Relaxed surfaces of Y3Ni3Si (Cmcm)

Miller indices refer to the conventional cell with roughly a = 4.0 Å, b = 10.2 Å, c = 12.8 Å. A slab's termination, or an adsorbate's site, needn't be the most stable one. Unless it was free, the lattice is the bulk crystal's, which may come from another functional.

A (001) slab (6 Ni, 2 Si and 6 Y atoms), relaxed in RPBE with the first 9 atoms held:
14
Lattice="3.9818 0 0 1.9909 5.0246 0 0 0 26.8357" pbc="T T F"
Y 3.982 2.883 6.377
Ni 1.991 0.822 6.84
Si 3.982 0.034 7.787
Ni 3.982 4.293 8.937
Y 1.991 2.251 9.183
Y 3.982 0.025 11.182
Ni 3.982 3.043 11.182
Y 1.991 2.225 13.154
Ni 3.982 4.35 13.426
Si 3.982 0.022 14.562
Ni 1.991 0.666 15.718
Y 3.982 2.858 15.913
Ni 1.991 2.116 17.693
Y 3.982 0.079 17.82

A (001) slab with CO added as an adsorbate (1 C, 12 Ni, 1 O, 4 Si and 12 Y atoms), relaxed in RPBE with the first 18 atoms held:
30
Lattice="1.9909 5.0246 0 -5.9727 5.0246 0 0 0 26.8357" pbc="T T F"
Y 0 2.883 6.377
Y -1.991 7.908 6.377
Ni -3.982 5.847 6.84
Ni 0 5.847 6.84
Si 0 0.034 7.787
Si -1.991 5.059 7.787
Ni -3.982 4.293 8.937
Ni 0 4.293 8.937
Y -1.991 2.251 9.183
Y -3.982 7.275 9.183
Y 0 0.025 11.182
Ni 0 3.043 11.182
Y -1.991 5.049 11.182
Ni -1.991 8.067 11.182
Y -1.991 2.225 13.154
Y -3.982 7.25 13.154
Ni -3.982 4.35 13.426
Ni 0 4.35 13.426
Si -5.959 5.022 14.563
Si -2.007 5.05 14.576
Ni -0.04 5.727 15.709
Y 0.017 2.828 15.802
Ni -3.946 5.637 15.822
Y -2.021 7.867 16.016
Ni -1.645 2.236 17.688
Ni -4.416 7.134 17.802
Y 1.78 4.96 18.027
Y -1.794 5.07 18
C -0.041 3.1 18.387
O -0.035 4.199 19.224

A (001) slab with CO added as an adsorbate (1 C, 12 Ni, 1 O, 4 Si and 12 Y atoms), relaxed in RPBE with the first 18 atoms held:
30
Lattice="1.9909 5.0246 0 -5.9727 5.0246 0 0 0 26.8357" pbc="T T F"
Y 0 0.062 6.519
Y -1.991 5.087 6.519
Ni -1.991 2.099 6.642
Ni -3.982 7.124 6.642
Y 0 2.841 8.419
Y -1.991 7.866 8.419
Ni -3.982 5.676 8.619
Ni 0 5.676 8.619
Si 0 0 9.777
Si -1.991 5.025 9.777
Ni -3.982 4.35 10.91
Ni 0 4.35 10.91
Y -1.991 2.225 11.182
Y -3.982 7.25 11.182
Y 0 0.025 13.154
Ni 0 3.043 13.154
Y -1.991 5.049 13.154
Ni -1.991 8.067 13.154
Y -3.98 7.26 15.149
Y -2.008 2.261 15.15
Ni 0.02 4.277 15.372
Ni -3.979 4.332 15.464
Si -5.97 5.029 16.543
Si -1.99 5.06 16.488
Ni -0.006 5.863 17.39
Ni -4.002 5.681 17.65
Y -0.043 2.917 18.026
Y -1.992 7.823 18.02
C -4.153 6.562 19.141
O -4.628 7.404 19.927

A (001) slab (12 Ni, 4 Si and 12 Y atoms), relaxed in RPBE with the first 18 atoms held:
28
Lattice="1.9909 5.0246 0 -5.9727 5.0246 0 0 0 26.8357" pbc="T T F"
Y 0 2.883 6.377
Y -1.991 7.908 6.377
Ni -3.982 5.847 6.84
Ni 0 5.847 6.84
Si 0 0.034 7.787
Si -1.991 5.059 7.787
Ni -3.982 4.293 8.937
Ni 0 4.293 8.937
Y -1.991 2.251 9.183
Y -3.982 7.275 9.183
Y 0 0.025 11.182
Ni 0 3.043 11.182
Y -1.991 5.049 11.182
Ni -1.991 8.067 11.182
Y -1.991 2.225 13.154
Y -3.982 7.25 13.154
Ni -3.982 4.35 13.426
Ni 0 4.35 13.426
Si -0.001 0.018 14.559
Si -1.993 5.051 14.559
Ni -3.987 5.702 15.711
Ni 0.001 5.69 15.711
Y 0 2.851 15.917
Y -1.995 7.885 15.921
Ni -1.991 2.111 17.697
Ni -3.984 7.131 17.699
Y -0.007 0.072 17.819
Y -1.991 5.095 17.809
